Relaxed structures: AgIn with Pb on 4 of 10 In sites

The cell and atoms relaxed within their starting symmetry. The learned potential PET-MAD chose the sites of any additives.

The crystal (Ag10In6Pb4), relaxed in r2SCAN:
{"group": "P-1", "cell": {"a": 7.794, "b": 7.887, "c": 8.281, "alpha": 111.59, "beta": 106.08, "gamma": 92.29}, "sites": [["Ag", "2i", 0.0157, 0.0512, 0.7288], ["Ag", "2i", 0.1146, 0.2927, 0.2687], ["Ag", "2i", 0.2297, 0.5853, 0.7576], ["Ag", "2i", 0.3554, 0.859, 0.3492], ["Ag", "2i", 0.3993, 0.9321, 0.762], ["In", "2i", 0.0973, 0.6935, 0.455], ["In", "2i", 0.2114, 0.9401, 0.035], ["In", "2i", 0.2838, 0.2006, 0.5973], ["Pb", "1c", 0, 0.5, 0], ["Pb", "1h", 0.5, 0.5, 0.5], ["Pb", "2i", 0.3781, 0.326, 0.0362]]}
